Relaxed surfaces of ScHf3Si4 (Pmm2)

Miller indices refer to the conventional cell with roughly a = 3.8 Å, b = 3.7 Å, c = 9.8 Å. A slab's termination, or an adsorbate's site, needn't be the most stable one. Unless it was free, the lattice is the bulk crystal's, which may come from another functional.

A (111) slab (15 Hf, 5 Sc and 20 Si atoms), relaxed in r2SCAN+rVV10 with the first 12 atoms held:
40
Lattice="5.2606 0 0 2.6156 10.1613 0 0 0 26.0338" pbc="T T F"
Si 1.308 4.331 10.91
Si 5.246 9.419 10.912
Si 1.323 0.406 12.581
Si 5.261 5.499 12.584
Hf 2.63 6.096 12.744
Hf 3.953 1.046 12.753
Hf 1.323 3.015 13.28
Sc 5.261 8.109 13.284
Si 3.953 3.65 13.45
Si 2.63 8.739 13.453
Si 2.645 4.818 15.125
Si 6.583 9.887 15.122
Si 1.308 1.865 7.384
Si 5.256 6.88 7.371
Hf 3.884 2.401 7.817
Hf 2.577 7.432 7.799
Si 5.209 0.002 8.146
Si 3.893 5.029 8.126
Sc 5.186 9.507 8.179
Hf 1.264 4.427 8.275
Si 3.95 1.076 10.066
Si 2.646 6.167 10.071
Hf 1.306 1.737 10.19
Hf 5.259 6.781 10.17
Hf 3.937 3.713 10.726
Sc 2.626 8.801 10.711
Hf 1.337 0.343 15.322
Hf 5.271 5.405 15.307
Hf 3.963 2.336 15.838
Sc 2.647 7.418 15.863
Si 1.321 2.985 15.96
Si 5.262 8.074 16.016
Hf 2.704 4.704 17.757
Hf 6.641 9.837 17.778
Si 5.324 4.089 17.876
Si 4.011 9.204 17.908
Hf 1.387 1.687 18.223
Sc 5.311 6.763 18.382
Si 3.958 2.243 18.646
Si 2.625 7.361 18.635

A (001) slab (6 Hf, 2 Sc and 8 Si atoms), relaxed in r2SCAN+rVV10 with the first 8 atoms held:
16
Lattice="3.7094 0 0 0 3.7302 0 0 0 32.5455" pbc="T T F"
Hf 0 1.865 12.393
Si 1.855 0 13.051
Si 0 0 14.612
Hf 1.855 1.865 15.231
Sc 0 0 17.315
Si 1.855 1.865 17.966
Si 0 1.865 19.508
Hf 1.855 0 20.17
Sc 0 0 7.592
Si 1.855 1.865 8.102
Si 0 1.865 9.712
Hf 1.855 0 10.336
Hf 0 1.865 22.236
Si 1.855 0 22.851
Si 0 0 24.719
Hf 1.855 1.865 24.845

A (112) slab (15 Hf, 5 Sc and 20 Si atoms), relaxed in r2SCAN+rVV10 with the first 16 atoms held:
40
Lattice="5.2606 0 0 -0.0294 11.1359 0 0 0 25.8593" pbc="T T F"
Si 5.231 7.503 10.983
Hf 1.293 4.925 11.094
Hf 2.601 8.048 11.275
Si 3.923 5.505 11.404
Si 3.938 1.303 12.137
Sc 5.231 9.885 12.26
Hf 1.308 1.887 12.45
Si 2.601 10.459 12.568
Si 2.616 6.26 13.301
Hf 3.938 3.683 13.412
Hf -0.015 6.805 13.593
Si 1.308 4.262 13.723
Si 1.323 0.06 14.455
Sc 2.616 8.642 14.578
Hf 3.953 0.644 14.768
Si -0.015 9.216 14.886
Si 3.889 3.919 7.415
Sc 5.146 1.359 7.663
Si 2.525 1.982 7.799
Hf 1.207 4.34 7.973
Si 2.618 8.745 8.529
Hf 3.857 6.187 8.865
Si 1.23 6.81 8.882
Hf 5.195 9.234 9.058
Sc 2.584 11.13 9.849
Si 1.282 2.521 9.854
Hf 3.901 3.142 10.119
Si 5.228 0.524 10.195
Si 0.011 5.076 15.641
Hf 1.325 2.44 15.726
Si 3.95 3.043 15.97
Hf 2.638 5.576 15.98
Sc 0.035 7.429 16.897
Si 4.006 9.906 16.962
Hf 1.373 10.539 17.011
Si 2.599 7.999 17.321
Hf 4.057 1.266 17.879
Si 2.707 3.659 18.072
Hf 0.084 4.118 18.072
Si 1.368 1.668 18.441

A (115) slab (21 Hf, 7 Sc and 28 Si atoms), relaxed in r2SCAN+rVV10 with the first 28 atoms held:
56
Lattice="5.2606 0 0 2.5568 16.4101 0 0 0 29.0613" pbc="T T F"
Hf 5.246 5.883 12.122
Hf 3.894 14.107 12.148
Hf 1.323 1.024 12.208
Sc 5.231 9.237 12.22
Si 3.953 1.417 12.735
Si 2.601 9.627 12.742
Si 5.261 3.405 13.2
Si 3.909 11.603 13.19
Hf 2.63 3.775 13.695
Hf 6.539 11.999 13.721
Sc 2.616 7.129 13.793
Hf 6.524 15.326 13.781
Si 5.246 7.519 14.315
Si 3.894 15.719 14.308
Si 2.645 1.297 14.773
Si 6.554 9.495 14.763
Hf 5.275 1.667 15.269
Hf 3.923 9.891 15.294
Sc 5.261 5.021 15.366
Hf 3.909 13.218 15.354
Si 2.63 5.411 15.888
Si 6.539 13.611 15.881
Si 3.938 7.387 16.337
Si 2.586 15.599 16.346
Hf 5.217 15.969 16.842
Sc 2.645 2.913 16.939
Hf 1.308 7.783 16.868
Hf 6.554 11.11 16.927
Sc 2.471 15.785 7.676
Si 5.101 16.188 7.959
Si 3.904 1.733 8.448
Hf 1.218 1.843 9.143
Sc 5.191 13.628 9.113
Si 2.55 13.849 9.536
Si 3.857 15.823 10.087
Hf 6.473 16.239 10.569
Hf 3.898 3.149 10.733
Sc 2.579 11.415 10.717
Si 1.266 3.697 11.023
Si 5.211 11.731 11.109
Si 2.659 5.621 11.496
Si 6.522 13.731 11.629
Si 3.95 11.573 17.447
Si 5.215 3.267 17.554
Si 1.371 5.139 18.073
Hf 2.589 13.831 18.342
Hf 3.998 5.702 18.376
Hf 3.933 9.027 18.48
Si 6.565 9.428 18.947
Si 5.218 14.252 18.917
Si 2.608 11.474 19.541
Hf 5.237 11.712 19.811
Hf 1.398 7.032 19.956
Si 3.975 7.168 20.619
Si 5.327 9.153 21.133
Hf 2.707 9.517 21.27

A (115) slab (33 Hf, 11 Sc and 44 Si atoms), relaxed in r2SCAN+rVV10 with the first 28 atoms held:
88
Lattice="5.2606 0 0 2.5568 16.4101 0 0 0 35.354" pbc="T T F"
Hf 5.275 1.667 15.269
Hf 3.923 9.891 15.294
Sc 5.261 5.021 15.366
Hf 3.909 13.218 15.354
Si 2.63 5.411 15.888
Si 6.539 13.611 15.881
Si 3.938 7.387 16.337
Si 2.586 15.599 16.346
Hf 5.217 15.969 16.842
Sc 2.645 2.913 16.939
Hf 1.308 7.783 16.868
Hf 6.554 11.11 16.927
Si 5.275 3.303 17.461
Si 3.923 11.503 17.454
Si 1.323 5.279 17.91
Si 5.231 13.491 17.92
Hf 3.953 5.675 18.441
Hf 2.601 13.861 18.415
Sc 5.29 0.806 18.512
Hf 3.938 9.002 18.501
Si 2.66 1.195 19.034
Si 6.568 9.395 19.028
Si 3.968 3.171 19.483
Si 2.616 11.383 19.493
Hf 1.337 3.567 20.014
Hf 5.246 11.753 19.988
Hf 1.323 6.894 20.074
Sc 5.231 15.108 20.085
Sc 2.485 15.802 7.679
Si 5.113 16.198 7.968
Si 3.915 1.74 8.454
Hf 1.23 1.854 9.141
Sc 5.192 13.65 9.117
Si 2.551 13.877 9.544
Si 3.855 15.848 10.106
Hf 6.475 16.25 10.58
Sc 2.577 11.44 10.709
Hf 3.911 3.132 10.756
Si 1.282 3.685 11.03
Si 5.207 11.743 11.112
Si 2.668 5.615 11.495
Si 6.509 13.749 11.632
Hf 3.876 14.102 12.134
Hf 1.303 1.068 12.24
Hf 5.246 5.769 12.206
Sc 5.213 9.251 12.258
Si 2.594 9.659 12.719
Si 3.94 1.405 12.767
Si 5.284 3.385 13.22
Si 3.904 11.615 13.202
Hf 2.636 3.785 13.669
Sc 2.618 7.132 13.743
Hf 6.527 12.003 13.704
Hf 6.517 15.33 13.802
Si 5.248 7.495 14.272
Si 3.889 15.72 14.309
Si 2.642 1.31 14.791
Si 6.548 9.495 14.762
Si 3.959 7.309 20.581
Si 2.611 15.481 20.59
Si 1.351 1.063 21.054
Si 5.27 9.295 21.13
Hf 3.982 1.45 21.57
Hf 3.95 4.823 21.618
Hf 2.638 9.672 21.612
Sc 2.637 12.973 21.686
Si 1.292 5.187 22.206
Si 5.254 13.385 22.201
Si 6.578 15.367 22.606
Si 2.643 7.172 22.662
Hf 5.276 7.414 23.084
Hf 3.953 15.714 23.12
Hf 1.385 2.698 23.193
Sc 5.295 10.909 23.261
Si 4.038 3.15 23.71
Si 2.598 11.246 23.89
Si 4.014 13.119 24.371
Hf 2.656 5.382 24.632
Hf 4.02 0.594 24.747
Hf 6.642 13.686 24.662
Si 1.391 0.978 25.193
Si 5.29 5.758 25.201
Si 2.686 3.02 25.804
Hf 5.314 3.245 26.096
Hf 4.037 15.013 26.243
Si 6.616 15.148 26.9
Si 0.147 0.715 27.405
Hf 2.783 1.078 27.538

A (113) slab (15 Hf, 5 Sc and 20 Si atoms), relaxed in r2SCAN+rVV10 with the first 16 atoms held:
40
Lattice="5.2606 0 0 2.5862 12.5936 0 0 0 25.9935" pbc="T T F"
Hf 1.323 1.883 11.591
Sc 2.616 8.191 11.6
Si 6.554 10.724 11.949
Si 3.953 2.396 12.003
Si 5.261 4.437 11.956
Si 5.246 8.699 12.008
Hf 2.63 4.919 12.344
Hf 3.923 11.241 12.364
Hf 3.968 0.235 13.641
Sc 5.261 6.543 13.65
Si 2.645 2.789 14.006
Si 3.938 9.076 13.999
Si 1.337 0.748 14.053
Si 2.63 7.051 14.058
Hf 5.275 3.271 14.394
Hf 6.568 9.593 14.414
Sc 2.499 11.714 7.619
Si 3.906 1.603 7.777
Si 5.125 12.184 7.796
Hf 1.224 1.893 8.419
Hf 3.902 3.555 9.632
Sc 5.205 9.933 9.558
Si 1.271 4.166 9.758
Si 2.668 6.138 9.788
Si 2.574 10.362 9.917
Si 3.892 12.369 9.945
Hf 3.918 0.318 10.305
Hf 5.251 6.505 10.407
Sc 2.653 4.891 15.698
Hf 3.994 11.178 15.698
Si 6.635 11.713 16.022
Si 5.317 1.334 16.224
Si 5.226 5.396 16.213
Si 6.644 7.326 16.233
Hf 2.686 1.443 16.337
Hf 4.012 7.937 16.39
Hf 6.696 9.616 17.581
Si 4.012 9.889 18.225
Si 5.362 11.936 18.233
Hf 2.739 12.337 18.277

A (114) slab (18 Hf, 6 Sc and 24 Si atoms), relaxed in r2SCAN+rVV10 with the first 22 atoms held:
48
Lattice="5.2606 0 0 -0.0588 14.3884 0 0 0 27.8296" pbc="T T F"
Si 2.601 10.018 11.565
Si 3.909 12.031 11.795
Hf 1.323 1.408 11.975
Hf 1.278 12.483 12.279
Si 3.953 1.856 12.456
Si 0 3.883 12.701
Sc 2.616 7.65 12.883
Hf 2.63 4.305 13.153
Si -0.015 8.095 13.359
Si 1.293 10.108 13.589
Hf 3.909 13.873 13.769
Hf 3.923 10.56 14.073
Si 1.278 14.321 14.25
Si 2.645 1.96 14.495
Sc 0 5.727 14.677
Hf 0.015 2.382 14.947
Si 2.63 6.171 15.153
Si 3.938 8.184 15.383
Hf 1.293 11.95 15.563
Hf 1.308 8.636 15.868
Si 3.923 12.398 16.044
Si 0.029 0.037 16.289
Sc 5.12 13.645 7.652
Si 2.489 14.075 7.894
Si 3.911 1.685 8.161
Hf 1.225 1.875 8.838
Sc 2.574 11.647 9.33
Si 5.195 11.926 9.717
Si 1.244 13.951 10.045
Hf 3.907 3.349 10.276
Hf 3.918 0.027 10.478
Si 1.277 3.929 10.494
Si 2.667 5.893 10.792
Sc -0.039 9.587 11.136
Hf -0.009 6.144 11.463
Sc 2.656 3.808 16.463
Hf 2.666 0.318 16.657
Si 5.225 4.22 17.038
Si 1.375 6.133 17.355
Hf 3.991 10.009 17.362
Hf 4.008 6.729 17.587
Si 1.377 10.546 17.788
Hf -0.028 12.774 18.45
Si 2.609 13.166 18.818
Hf 1.404 8.205 19
Si 3.979 8.415 19.692
Si 0.075 10.418 19.949
Hf 2.709 10.88 20.076

A (115) slab (21 Hf, 7 Sc and 28 Si atoms), relaxed in r2SCAN+rVV10 with the first 24 atoms held:
56
Lattice="5.2606 0 0 2.5568 16.4101 0 0 0 27.4881" pbc="T T F"
Si 2.616 5.513 11.627
Si 6.524 13.711 11.617
Hf 5.246 5.883 12.122
Hf 3.894 14.107 12.148
Hf 1.323 1.024 12.208
Sc 5.231 9.237 12.22
Si 3.953 1.417 12.735
Si 2.601 9.627 12.742
Si 5.261 3.405 13.2
Si 3.909 11.603 13.19
Hf 2.63 3.775 13.695
Hf 6.539 11.999 13.721
Sc 2.616 7.129 13.793
Hf 6.524 15.326 13.781
Si 5.246 7.519 14.315
Si 3.894 15.719 14.308
Si 2.645 1.297 14.773
Si 6.554 9.495 14.763
Hf 5.275 1.667 15.269
Hf 3.923 9.891 15.294
Sc 5.261 5.021 15.366
Hf 3.909 13.218 15.354
Si 2.63 5.411 15.888
Si 6.539 13.611 15.881
Sc 2.465 15.742 7.661
Si 5.094 16.168 7.946
Si 3.918 1.687 8.365
Hf 1.237 1.853 9.126
Sc 5.19 13.616 9.118
Hf 1.224 5.286 9.286
Si 3.863 5.783 9.455
Si 2.553 13.843 9.548
Si 5.227 7.725 9.938
Si 3.857 15.831 10.079
Hf 3.921 3.198 10.605
Hf 6.472 16.217 10.558
Hf 2.549 7.889 10.652
Sc 2.564 11.35 10.691
Si 5.204 11.756 11.13
Si 1.301 3.502 11.178
Si 3.932 7.411 16.334
Si 2.598 15.609 16.413
Hf 5.229 15.846 16.742
Sc 2.703 2.931 16.909
Hf 1.3 7.716 16.913
Hf 6.599 11.11 16.955
Si 3.983 11.544 17.42
Si 5.262 3.263 17.557
Si 1.432 5.131 18.041
Hf 4.062 5.639 18.238
Hf 2.6 13.694 18.314
Hf 3.986 9.081 18.386
Si 5.237 14.006 18.643
Si 6.572 9.261 19.138
Si 2.69 11.207 19.565
Hf 5.328 11.648 19.734

A (016) slab (21 Hf, 7 Sc and 28 Si atoms), relaxed in r2SCAN+rVV10 with the first 24 atoms held:
56
Lattice="3.7302 0 0 0 24.3246 0 0 0 26.1504" pbc="T T F"
Hf 1.865 11.032 10.984
Hf 0 23.207 11.013
Si 0 9.085 11.167
Si 1.865 21.243 11.155
Si 0 3.364 11.983
Si 1.865 15.53 11.99
Hf 1.865 1.402 12.129
Sc 0 13.57 12.143
Hf 1.865 7.638 12.481
Hf 0 19.813 12.51
Si 0 5.691 12.663
Si 1.865 17.849 12.652
Si 1.865 12.136 13.487
Si 0 24.294 13.479
Sc 0 10.176 13.639
Hf 1.865 22.332 13.626
Hf 1.865 4.244 13.977
Hf 0 16.419 14.007
Si 1.865 14.454 14.149
Si 0 2.297 14.16
Si 1.865 8.741 14.984
Si 0 20.9 14.976
Sc 0 6.782 15.136
Hf 1.865 18.938 15.123
Si 1.865 1.469 7.537
Sc 0 23.891 7.742
Si 1.865 3.795 8.067
Hf 0 5.667 8.14
Si 0 10.126 9.003
Si 1.865 22.336 8.962
Hf 1.865 8.139 9.201
Sc 0 20.402 9.228
Hf 0 2.32 9.47
Si 0 12.46 9.584
Hf 1.865 14.323 9.628
Si 1.865 0.353 9.67
Si 0 6.75 10.523
Si 1.865 18.912 10.455
Hf 1.865 4.797 10.647
Sc 0 16.879 10.613
Hf 1.865 0.866 15.392
Hf 0 13.016 15.501
Si 1.865 11.063 15.62
Si 0 23.331 15.889
Si 0 17.493 16.445
Si 1.865 5.34 16.543
Sc 0 3.437 16.612
Hf 1.865 15.501 16.651
Hf 1.865 21.661 16.791
Hf 0 9.678 16.945
Si 1.865 7.667 17.14
Si 0 19.936 17.463
Hf 1.865 12.153 18
Si 0 14.033 18.07
Hf 1.865 18.28 18.284
Si 0 16.374 18.594

A (010) slab (9 Hf, 3 Sc and 12 Si atoms), relaxed in r2SCAN+rVV10 with the first 8 atoms held:
24
Lattice="3.7302 0 0 0 9.815 0 0 0 24.2735" pbc="T T F"
Hf 0 1.436 11.209
Si 0 4.131 11.209
Hf 1.865 6.311 11.209
Si 1.865 9.047 11.209
Si 1.865 0.773 13.064
Hf 1.865 3.473 13.064
Si 0 5.693 13.064
Sc 0 8.395 13.064
Si 0 4.285 7.409
Si 1.865 9.244 7.376
Hf 1.865 6.323 7.64
Hf 0 1.449 7.663
Hf 1.865 3.501 9.312
Sc 0 8.415 9.28
Si 1.865 0.786 9.369
Si 0 5.71 9.367
Hf 0 1.415 14.938
Si 0 4.118 14.883
Hf 1.865 6.277 14.976
Si 1.865 9.037 14.958
Hf 1.865 3.459 16.599
Sc 0 8.404 16.768
Si 1.865 0.685 16.86
Si 0 5.476 16.857

A (106) slab (21 Hf, 7 Sc and 28 Si atoms), relaxed in r2SCAN+rVV10 with the first 24 atoms held:
56
Lattice="3.7094 0 0 0 24.4387 0 0 0 27.6586" pbc="T T F"
Hf 1.855 2.839 11.766
Si 0 4.814 11.908
Si 1.855 8.849 11.994
Sc 0 10.819 12.147
Hf 1.855 16.78 12.485
Si 0 18.736 12.668
Si 1.855 22.78 12.736
Hf 0 0.313 12.883
Hf 1.855 6.256 13.264
Si 0 8.23 13.406
Si 1.855 12.265 13.492
Sc 0 14.235 13.645
Hf 1.855 20.196 13.983
Si 1.855 1.757 14.234
Si 0 22.152 14.166
Hf 0 3.729 14.381
Hf 1.855 9.672 14.762
Si 0 11.646 14.904
Si 1.855 15.681 14.991
Sc 0 17.651 15.143
Hf 1.855 23.612 15.481
Si 0 1.13 15.664
Si 1.855 5.173 15.732
Hf 0 7.145 15.879
Si 1.855 22.779 7.442
Sc 0 0.398 7.729
Hf 1.855 20.385 8.842
Si 1.855 1.969 8.923
Si 0 22.343 8.897
Sc 0 3.891 9.251
Si 1.855 15.837 9.671
Hf 0 17.968 9.93
Hf 1.855 23.836 10.252
Si 0 1.354 10.421
Si 1.855 5.446 10.43
Sc 0 7.373 10.733
Hf 1.855 13.42 11.057
Si 0 15.347 11.13
Si 1.855 19.355 11.253
Hf 0 21.309 11.381
Hf 1.855 13.096 16.263
Si 0 15.059 16.401
Si 1.855 19.114 16.538
Sc 0 21.128 16.662
Hf 1.855 2.69 16.791
Si 1.855 8.632 17.22
Hf 0 10.576 17.395
Si 0 4.422 17.502
Hf 1.855 16.466 17.722
Si 0 18.57 17.961
Hf 1.855 6.126 18.293
Si 1.855 12.077 18.736
Hf 0 14.016 18.813
Si 0 7.936 18.898
Hf 1.855 9.58 19.823
Si 0 11.598 20.201

A (114) slab (18 Hf, 6 Sc and 24 Si atoms), relaxed in r2SCAN+rVV10 with the first 20 atoms held:
48
Lattice="5.2606 0 0 -0.0588 14.3884 0 0 0 26.0354" pbc="T T F"
Si 2.616 5.807 10.907
Sc -0.029 9.574 11.088
Hf -0.015 6.228 11.358
Si 2.601 10.018 11.565
Si 3.909 12.031 11.795
Hf 1.323 1.408 11.975
Hf 1.278 12.483 12.279
Si 3.953 1.856 12.456
Si 0 3.883 12.701
Sc 2.616 7.65 12.883
Hf 2.63 4.305 13.153
Si -0.015 8.095 13.359
Si 1.293 10.108 13.589
Hf 3.909 13.873 13.769
Hf 3.923 10.56 14.073
Si 1.278 14.321 14.25
Si 2.645 1.96 14.495
Sc 0 5.727 14.677
Hf 0.015 2.382 14.947
Si 2.63 6.171 15.153
Sc 5.103 13.601 7.639
Si 2.469 14.058 7.881
Si 3.908 1.635 8.086
Hf 1.226 5.33 8.603
Si 3.865 5.838 8.718
Hf 1.228 1.885 8.82
Si 5.228 7.816 8.984
Sc 2.557 11.589 9.319
Hf 2.55 8.063 9.673
Si 5.193 11.97 9.74
Si 1.241 13.96 10.038
Hf 3.914 3.389 10.148
Hf 3.916 0.03 10.473
Si 1.295 3.759 10.675
Si 3.939 8.208 15.38
Hf 1.34 11.964 15.581
Hf 1.305 8.567 15.922
Si 3.976 12.408 15.973
Sc 2.697 3.811 16.442
Si 0.054 0.196 16.453
Hf 2.684 0.29 16.614
Si 0 4.225 17.059
Hf 4.003 10.11 17.238
Si 1.438 6.126 17.329
Hf 4.067 6.658 17.465
Si 1.334 10.348 17.95
Si 2.712 12.349 18.178
Hf 0.09 12.755 18.285

A (105) slab (18 Hf, 6 Sc and 24 Si atoms), relaxed in r2SCAN+rVV10 with the first 20 atoms held:
48
Lattice="3.7094 0 0 0 21.0759 0 0 0 26.7977" pbc="T T F"
Sc 0 7.263 11.266
Hf 0 17.808 11.254
Hf 1.855 13.185 12.028
Hf 1.855 2.632 12.056
Si 0 4.591 12.338
Si 0 15.124 12.349
Si 1.855 8.61 12.711
Si 1.855 19.152 12.704
Hf 0 0.033 12.991
Sc 0 10.564 13.004
Hf 1.855 5.933 13.793
Hf 1.855 16.486 13.765
Si 0 7.892 14.075
Si 0 18.425 14.086
Si 1.855 1.377 14.441
Si 1.855 11.911 14.449
Hf 0 3.334 14.728
Sc 0 13.865 14.741
Hf 1.855 9.234 15.53
Hf 1.855 19.787 15.502
Si 1.855 19.535 7.42
Sc 0 0.495 7.857
Hf 1.855 17.052 8.651
Si 0 19 8.842
Si 1.855 1.971 9.165
Si 1.855 12.454 9.157
Sc 0 3.875 9.616
Hf 0 14.56 9.565
Hf 1.855 20.388 10.301
Hf 1.855 9.94 10.365
Si 0 1.252 10.615
Si 0 11.855 10.573
Si 1.855 5.305 10.939
Si 1.855 15.855 10.983
Si 0 11.187 15.81
Si 0 0.552 16.045
Si 1.855 4.72 16.169
Si 1.855 15.224 16.237
Hf 0 6.647 16.486
Sc 0 17.221 16.502
Hf 1.855 2.158 17.06
Hf 1.855 12.5 17.229
Si 0 14.582 17.616
Si 0 3.897 17.82
Si 1.855 8.05 17.929
Hf 0 9.979 18.143
Hf 1.855 5.481 18.837
Si 0 7.472 19.356

A (110) slab (12 Hf, 4 Sc and 16 Si atoms), relaxed in r2SCAN+rVV10 with the first 16 atoms held:
32
Lattice="5.2606 0 0 0 9.815 0 0 0 24.2059" pbc="T T F"
Si 1.323 0.773 10.13
Hf 3.953 1.436 10.13
Hf 1.323 3.473 10.13
Si 3.953 4.131 10.13
Si 2.645 5.693 11.445
Hf 0.015 6.311 11.445
Sc 2.645 8.395 11.445
Si 0.015 9.047 11.445
Si 3.968 0.773 12.761
Hf 1.337 1.436 12.761
Hf 3.968 3.473 12.761
Si 1.337 4.131 12.761
Si 0.029 5.693 14.076
Hf 2.66 6.311 14.076
Sc 0.029 8.395 14.076
Si 2.66 9.047 14.076
Si 3.934 0.82 7.373
Si 1.319 4.129 7.384
Hf 1.259 1.488 7.627
Hf 3.881 3.465 7.631
Si 5.207 5.719 8.595
Si 2.569 9.027 8.573
Sc 5.191 8.441 8.783
Hf 2.566 6.243 8.858
Hf 4.05 1.387 15.336
Hf 1.401 3.548 15.342
Si 1.423 0.857 15.611
Si 4.035 4.063 15.635
Hf 0.092 6.364 16.566
Sc 2.723 8.393 16.679
Si 2.674 5.664 16.821
Si 0.036 9.084 16.785

A (015) slab (18 Hf, 6 Sc and 24 Si atoms), relaxed in r2SCAN+rVV10 with the first 18 atoms held:
48
Lattice="3.7302 0 0 0 20.984 0 0 0 25.0483" pbc="T T F"
Si 0 9.22 10.608
Si 1.865 15.707 10.97
Hf 0 20.016 11.183
Sc 0 13.763 11.262
Si 1.865 18.067 11.465
Si 0 3.572 11.83
Hf 1.865 7.87 12.022
Hf 1.865 1.625 12.116
Si 0 5.941 12.343
Si 1.865 12.428 12.705
Hf 0 16.738 12.918
Sc 0 10.484 12.997
Si 1.865 14.788 13.2
Si 0 0.293 13.565
Hf 1.865 4.591 13.757
Hf 1.865 19.33 13.852
Si 0 2.663 14.078
Si 1.865 9.149 14.44
Si 1.865 1.352 7.53
Hf 0 5.587 7.835
Si 1.865 3.712 7.895
Sc 0 20.449 7.867
Si 0 10.095 8.363
Hf 1.865 8.129 8.712
Hf 1.865 14.344 8.698
Si 0 12.488 8.756
Si 1.865 19.007 9.215
Hf 0 2.344 9.399
Sc 0 16.976 9.501
Si 1.865 0.393 9.739
Si 0 6.844 10.133
Hf 1.865 11.166 10.221
Hf 1.865 4.904 10.396
Hf 0 13.45 14.649
Sc 0 7.163 14.804
Si 1.865 11.508 14.907
Si 0 17.98 15.265
Hf 1.865 1.315 15.407
Hf 1.865 16.014 15.622
Si 0 20.454 15.996
Si 1.865 5.845 16.278
Hf 0 10.224 16.331
Sc 0 3.955 16.452
Si 1.865 8.233 16.68
Si 0 14.649 17.138
Hf 1.865 18.887 17.055
Hf 1.865 12.769 17.203
Si 0 17.025 17.497

A (016) slab (21 Hf, 7 Sc and 28 Si atoms), relaxed in r2SCAN+rVV10 with the first 32 atoms held:
56
Lattice="3.7302 0 0 0 24.3246 0 0 0 29.1439" pbc="T T F"
Si 0 3.364 11.983
Si 1.865 15.53 11.99
Hf 1.865 1.402 12.129
Sc 0 13.57 12.143
Hf 1.865 7.638 12.481
Hf 0 19.813 12.51
Si 0 5.691 12.663
Si 1.865 17.849 12.652
Si 1.865 12.136 13.487
Si 0 24.294 13.479
Sc 0 10.176 13.639
Hf 1.865 22.332 13.626
Hf 1.865 4.244 13.977
Hf 0 16.419 14.007
Si 1.865 14.454 14.149
Si 0 2.297 14.16
Si 1.865 8.741 14.984
Si 0 20.9 14.976
Sc 0 6.782 15.136
Hf 1.865 18.938 15.123
Hf 1.865 0.85 15.474
Hf 0 13.025 15.504
Si 1.865 11.06 15.646
Si 0 23.228 15.657
Si 1.865 5.347 16.481
Si 0 17.506 16.473
Sc 0 3.388 16.633
Hf 1.865 15.544 16.62
Hf 0 9.631 17
Hf 1.865 21.78 16.971
Si 1.865 7.666 17.142
Si 0 19.834 17.154
Si 1.865 1.6 7.686
Sc 0 23.981 7.716
Si 1.865 22.351 8.932
Sc 0 20.425 9.229
Hf 0 2.237 9.569
Si 1.865 0.34 9.687
Si 1.865 18.912 10.439
Si 0 6.851 10.619
Hf 1.865 4.856 10.73
Sc 0 17 10.729
Hf 0 23.205 10.998
Si 1.865 21.257 11.155
Si 0 14.14 17.966
Hf 1.865 12.181 18.142
Hf 1.865 18.279 18.304
Hf 0 6.197 18.409
Si 1.865 4.213 18.546
Si 0 16.631 19.08
Si 0 10.718 19.408
Hf 1.865 8.792 19.577
Hf 1.865 14.95 19.78
Si 0 13.102 20.315
Hf 1.865 11.445 21.293
Si 0 9.528 21.465
